Relaxed structures: P63/mmc AuSn(10-11) on F-43m ZnTe(100)

4 cells of AuSn(10-11) on 6 of ZnTe(100), with [1-210] along [01-1]; the film is strained by −0.7% and −4.1% in the plane and +3.6% along its normal. The learned potential PET-MAD placed the film on the substrate, for up to three pairs of terminations. DFT then relaxed up to 6 Å on each side of the interface, with the rest of the substrate held and the rest of the film rigid, and the same atoms of each slab alone.

The strained slab of P63/mmc AuSn(10-11) alone (32 Au and 32 Sn atoms), relaxed in r2SCAN+rVV10:
64
Lattice="0 8.606 0 -12.909 -4.303 0 0 0 25.6" pbc="T T F"
Au -9.557 -1.12 7.191
Au -3.102 1.032 7.191
Au -9.557 3.183 7.192
Au -3.102 5.336 7.191
Sn -11.969 -1.17 8.203
Sn -5.514 0.981 8.203
Sn -11.969 3.133 8.204
Sn -5.515 5.284 8.202
Au -7.195 -1.161 8.648
Au -0.74 0.992 8.647
Au -7.195 3.142 8.647
Au -0.74 5.295 8.648
Sn -8.914 1.01 8.784
Sn -2.459 3.162 8.782
Sn -8.914 5.313 8.783
Sn -2.459 7.466 8.783
Au -11.307 -3.312 10.102
Au -4.852 -1.161 10.102
Au -11.307 0.99 10.102
Au -4.852 3.143 10.102
Sn -7.256 -1.206 11.55
Sn -0.801 0.945 11.55
Sn -7.256 3.096 11.55
Sn -0.801 5.248 11.55
Au -9.052 0.948 11.785
Au -2.597 3.1 11.785
Au -9.051 5.251 11.785
Au -2.597 7.403 11.785
Sn -10.845 -1.184 11.873
Sn -4.391 0.968 11.873
Sn -10.845 3.119 11.873
Sn -4.391 5.271 11.873
Au -6.758 0.964 13.34
Au -0.303 3.116 13.34
Au -6.758 5.267 13.34
Au -0.303 7.419 13.34
Sn -9.151 0.965 14.755
Sn -2.696 3.117 14.755
Sn -9.151 5.268 14.755
Sn -2.696 7.42 14.755
Au -10.951 -1.188 14.978
Au -4.496 0.963 14.978
Au -10.951 3.115 14.978
Au -4.496 5.266 14.978
Sn -12.718 -3.34 15.164
Sn -6.264 -1.188 15.164
Sn -12.718 0.963 15.164
Sn -6.264 3.115 15.164
Au -8.647 -1.182 16.575
Au -2.193 0.969 16.575
Au -8.647 3.121 16.575
Au -2.193 5.272 16.575
Au -12.634 -3.323 18.024
Sn -11.023 -1.173 17.988
Au -6.179 -1.172 18.024
Au -12.634 0.98 18.024
Sn -4.569 0.979 17.988
Sn -11.023 3.13 17.988
Au -6.179 3.131 18.024
Sn -4.569 5.282 17.988
Sn -8.074 0.976 18.39
Sn -1.62 3.127 18.39
Sn -8.074 5.279 18.39
Sn -1.62 7.43 18.39

The interface (32 Au, 32 Sn, 36 Te and 36 Zn atoms), relaxed in r2SCAN+rVV10:
136
Lattice="0 8.606 0 -12.909 -4.303 0 0 0 43.2" pbc="T T F"
Zn -8.609 0.006 6.931
Zn -0.003 0.005 6.931
Zn -4.306 4.308 6.931
Te -8.602 -2.429 6.976
Te -12.907 -1.864 6.979
Te -12.905 1.874 6.976
Te -4.299 1.874 6.976
Te -8.604 2.439 6.979
Te -4.301 6.742 6.979
Zn -10.754 -2.151 8.568
Zn -6.452 -2.149 8.57
Zn -10.755 2.154 8.57
Zn -6.45 2.152 8.568
Zn -2.15 2.154 8.57
Zn -2.147 6.455 8.568
Te -10.744 0 10.106
Te -6.468 0.002 10.106
Te -2.138 0 10.106
Te -10.771 4.304 10.106
Te -6.441 4.303 10.106
Te -2.165 4.304 10.106
Zn -8.606 0 11.631
Zn -4.303 0 11.631
Zn 0 0 11.631
Zn -8.606 4.303 11.631
Zn -4.303 4.303 11.631
Zn 0 4.303 11.631
Te -8.606 -2.151 13.152
Te -8.606 2.151 13.152
Te -4.303 2.152 13.152
Te 0 2.151 13.152
Te -4.303 6.455 13.152
Te 0 6.455 13.152
Zn -10.758 -2.152 14.674
Zn -6.455 -2.151 14.674
Zn -10.758 2.151 14.674
Zn -6.455 2.151 14.674
Zn -2.151 2.151 14.674
Zn -2.151 6.455 14.674
Te -10.758 0 16.195
Te -6.455 0 16.195
Te -2.151 0 16.195
Te -10.758 4.303 16.195
Te -6.455 4.303 16.195
Te -2.151 4.303 16.195
Zn -8.606 0 17.716
Zn -4.303 0 17.716
Zn 0 0 17.716
Zn -8.606 4.303 17.716
Zn -4.303 4.303 17.716
Zn 0 4.303 17.716
Te -12.906 -2.136 19.23
Te -4.326 2.143 19.215
Te -0.025 6.446 19.207
Te -4.331 6.463 19.236
Te -8.587 -2.157 19.251
Te -8.63 2.151 19.27
Zn -2.188 2.175 20.741
Zn -2.165 6.491 20.745
Zn -10.736 -2.181 20.751
Zn -10.839 2.108 20.767
Zn -6.45 2.119 20.765
Zn -6.461 6.393 20.805
Te -1.925 0.032 22.215
Te -10.586 -0.016 22.311
Te -10.966 4.296 22.289
Te -6.248 4.258 22.335
Te -2.385 4.348 22.251
Te -6.459 -0.018 22.354
Zn -0.053 3.648 22.991
Zn -8.637 3.583 23.122
Zn -4.152 0.097 23.526
Sn -0.683 6.672 25.048
Sn -0.677 2.334 25.211
Sn -7.267 0.326 25.252
Sn -7.086 4.644 25.346
Sn -4.255 2.412 25.378
Au -8.975 2.495 25.429
Sn -10.657 4.614 25.382
Sn -10.553 0.3 25.451
Au -2.55 4.51 25.453
Sn -4.228 6.608 25.488
Au -9.005 -1.901 25.554
Au -2.581 0.23 25.586
Au -0.047 0.176 26.817
Au -0.022 4.54 26.801
Au -6.554 -1.753 27.009
Au -6.524 2.458 26.991
Sn -8.949 2.369 28.328
Sn -2.404 4.53 28.278
Sn -8.933 -1.939 28.421
Sn -2.41 0.195 28.365
Au -4.143 2.367 28.39
Au -4.186 6.667 28.43
Au -10.74 0.211 28.607
Sn -12.505 2.358 28.641
Au -10.748 4.528 28.595
Sn -12.498 -1.933 28.661
Sn -5.936 0.284 28.873
Sn -5.941 4.548 28.864
Au -8.423 0.214 30.14
Au -1.968 2.365 30.14
Au -8.423 4.517 30.14
Au -1.968 6.668 30.14
Sn -10.838 0.212 31.503
Sn -4.383 2.364 31.503
Sn -10.838 4.515 31.503
Sn -4.383 6.667 31.503
Au -12.623 -1.938 31.753
Au -6.169 0.213 31.753
Au -12.623 2.365 31.753
Au -6.169 4.516 31.753
Sn -7.952 -1.938 31.973
Sn -1.497 0.214 31.973
Sn -7.952 2.365 31.973
Sn -1.497 4.517 31.973
Au -10.347 -1.939 33.368
Au -3.893 0.212 33.368
Au -10.347 2.364 33.368
Au -3.893 4.515 33.368
Sn -12.784 -1.935 34.663
Sn -6.329 0.216 34.663
Sn -12.784 2.368 34.663
Sn -6.329 4.519 34.663
Au -8.08 -1.937 34.951
Au -1.626 0.215 34.951
Au -8.08 2.366 34.951
Au -1.626 4.518 34.951
Sn -9.716 0.214 35.319
Sn -3.262 2.365 35.319
Sn -9.716 4.517 35.319
Sn -3.262 6.668 35.319
Au -12.138 0.215 36.273
Au -5.684 2.366 36.273
Au -12.138 4.517 36.273
Au -5.684 6.669 36.273

The strained slab of P63/mmc AuSn(10-11) alone (32 Au and 32 Sn atoms), relaxed in r2SCAN+rVV10:
64
Lattice="0 8.606 0 -12.909 -4.303 0 0 0 25.6" pbc="T T F"
Sn -7.204 0.225 7.198
Sn -0.753 2.379 7.196
Sn -7.204 4.529 7.198
Sn -0.753 6.682 7.195
Au -9.087 -1.956 7.639
Au -2.635 0.199 7.639
Au -9.087 2.348 7.639
Au -2.635 4.503 7.638
Sn -10.666 0.193 7.683
Sn -4.215 2.347 7.68
Sn -10.668 4.495 7.679
Sn -4.217 6.65 7.678
Au -6.604 -1.906 8.965
Au -0.148 0.247 8.959
Au -6.603 2.397 8.964
Au -0.148 4.55 8.959
Sn -8.946 -1.947 10.476
Sn -2.489 0.205 10.475
Sn -8.945 2.356 10.476
Sn -2.489 4.508 10.474
Au -10.737 0.195 10.624
Au -4.28 2.346 10.621
Au -10.736 4.497 10.621
Au -4.28 6.649 10.62
Sn -12.544 -1.934 10.771
Sn -6.087 0.217 10.775
Sn -12.543 2.369 10.771
Sn -6.087 4.519 10.774
Au -8.466 0.225 12.26
Au -2.012 2.376 12.26
Au -8.466 4.528 12.26
Au -2.012 6.679 12.26
Sn -10.881 0.223 13.622
Sn -4.427 2.374 13.622
Sn -10.881 4.526 13.622
Sn -4.427 6.677 13.622
Au -12.667 -1.928 13.873
Au -6.212 0.224 13.873
Au -12.667 2.375 13.873
Au -6.212 4.527 13.873
Sn -7.995 -1.927 14.092
Sn -1.541 0.224 14.092
Sn -7.995 2.376 14.092
Sn -1.541 4.527 14.092
Au -10.391 -1.929 15.487
Au -3.936 0.223 15.487
Au -10.391 2.374 15.487
Au -3.936 4.526 15.487
Sn -12.827 -1.925 16.783
Sn -6.373 0.227 16.783
Sn -12.827 2.378 16.783
Sn -6.373 4.529 16.783
Au -8.124 -1.926 17.071
Au -1.669 0.225 17.071
Au -8.124 2.377 17.071
Au -1.669 4.528 17.071
Sn -9.76 0.224 17.439
Sn -3.305 2.376 17.439
Sn -9.76 4.527 17.439
Sn -3.305 6.679 17.439
Au -12.182 0.225 18.393
Au -5.727 2.376 18.393
Au -12.182 4.528 18.393
Au -5.727 6.679 18.393

The interface (32 Au, 32 Sn, 36 Te and 36 Zn atoms), relaxed in r2SCAN+rVV10:
136
Lattice="0 8.606 0 -12.909 -4.303 0 0 0 44.8" pbc="T T F"
Te -8.601 -2.168 6.667
Te -12.903 2.135 6.667
Te -4.298 2.135 6.667
Zn -10.175 -2.145 8.593
Zn -7.03 -2.142 8.598
Zn -11.333 2.161 8.598
Zn -5.872 2.158 8.593
Zn -2.727 2.161 8.598
Zn -1.569 6.461 8.593
Te -10.756 0.004 9.987
Te -6.455 0.009 9.989
Te -2.15 0.004 9.987
Te -10.758 4.312 9.989
Te -6.453 4.307 9.987
Te -2.152 4.312 9.989
Zn -8.606 0.021 11.528
Zn -4.302 -0.022 11.525
Zn 0 0.021 11.528
Zn -8.605 4.281 11.525
Zn -4.303 4.324 11.528
Zn 0.001 4.281 11.525
Te -8.606 -2.151 13.039
Te -8.606 2.151 13.039
Te -4.303 2.152 13.039
Te 0 2.151 13.039
Te -4.303 6.455 13.039
Te 0 6.455 13.039
Zn -10.758 -2.152 14.56
Zn -6.455 -2.151 14.56
Zn -10.758 2.151 14.56
Zn -6.455 2.151 14.56
Zn -2.151 2.151 14.56
Zn -2.151 6.455 14.56
Te -10.758 0 16.082
Te -6.455 0 16.082
Te -2.151 0 16.082
Te -10.758 4.303 16.082
Te -6.455 4.303 16.082
Te -2.151 4.303 16.082
Zn -8.606 0 17.603
Zn -4.303 0 17.603
Zn 0 0 17.603
Zn -8.606 4.303 17.603
Zn -4.303 4.303 17.603
Zn 0 4.303 17.603
Te -8.606 -2.151 19.125
Te -8.606 2.151 19.125
Te -4.303 2.152 19.125
Te 0 2.151 19.125
Te -4.303 6.455 19.125
Te 0 6.455 19.125
Zn -10.748 -2.155 20.61
Zn -10.776 2.148 20.607
Zn -2.151 2.162 20.64
Zn -6.43 2.159 20.684
Zn -6.444 6.445 20.659
Zn -2.157 6.455 20.693
Te -10.774 -0.003 22.146
Te -10.769 4.298 22.145
Te -6.362 -0.018 22.223
Te -2.284 0.041 22.174
Te -6.349 4.319 22.237
Te -2.278 4.275 22.192
Zn -0.071 0.437 23.424
Zn -8.579 0.521 23.407
Zn -8.571 3.778 23.409
Zn -0.068 3.854 23.442
Zn -4.388 0.139 24.04
Zn -4.364 4.076 24.078
Te -3.218 6.472 25.037
Te -8.553 2.147 25.333
Te -0.187 2.135 25.3
Au -11.054 2.146 26.448
Au -4.277 -0.08 26.531
Au -4.306 4.436 26.538
Au -10.915 -2.137 26.874
Sn -6.677 -0.008 27.937
Sn -0.331 6.47 27.926
Sn -3.862 2.176 27.994
Sn -6.679 4.358 27.957
Au -8.552 -2.139 28.167
Sn -10.269 4.172 28.343
Sn -10.276 0.137 28.361
Au -2.104 4.288 28.42
Au -2.135 0.038 28.451
Au -8.458 2.157 28.54
Sn -0.351 2.171 28.529
Sn -3.789 6.455 28.527
Au -5.972 2.167 29.728
Au -6.216 6.498 29.785
Au -12.606 0.215 29.907
Au -12.607 4.13 29.874
Sn -8.543 -2.152 31.21
Sn -2.102 -0.001 31.326
Sn -8.4 2.159 31.312
Au -10.239 4.312 31.348
Sn -2.096 4.323 31.324
Au -10.233 0.002 31.359
Au -3.86 2.167 31.497
Au -3.889 6.45 31.497
Sn -5.627 0.016 31.608
Sn -5.648 4.31 31.581
Sn -12.047 -2.145 31.669
Sn -11.983 2.165 31.789
Au -8.028 0.015 33.066
Au -1.573 2.167 33.066
Au -8.028 4.318 33.066
Au -1.573 6.47 33.066
Sn -10.421 0.016 34.481
Sn -3.967 2.167 34.481
Sn -10.421 4.319 34.481
Sn -3.967 6.47 34.481
Au -12.221 -2.138 34.704
Au -5.767 0.014 34.704
Au -12.221 2.165 34.704
Au -5.767 4.317 34.704
Sn -7.534 -2.138 34.89
Sn -1.08 0.014 34.89
Sn -7.534 2.165 34.89
Sn -1.08 4.317 34.89
Au -9.918 -2.132 36.301
Au -3.463 0.02 36.301
Au -9.918 2.171 36.301
Au -3.463 4.323 36.301
Sn -12.294 -2.122 37.714
Sn -5.839 0.03 37.714
Sn -12.294 2.181 37.714
Sn -5.839 4.332 37.714
Au -7.45 -2.121 37.75
Au -0.995 0.03 37.75
Au -7.45 2.182 37.75
Au -0.995 4.333 37.75
Sn -9.345 0.026 38.116
Sn -2.89 2.178 38.116
Sn -9.345 4.329 38.116
Sn -2.89 6.481 38.116
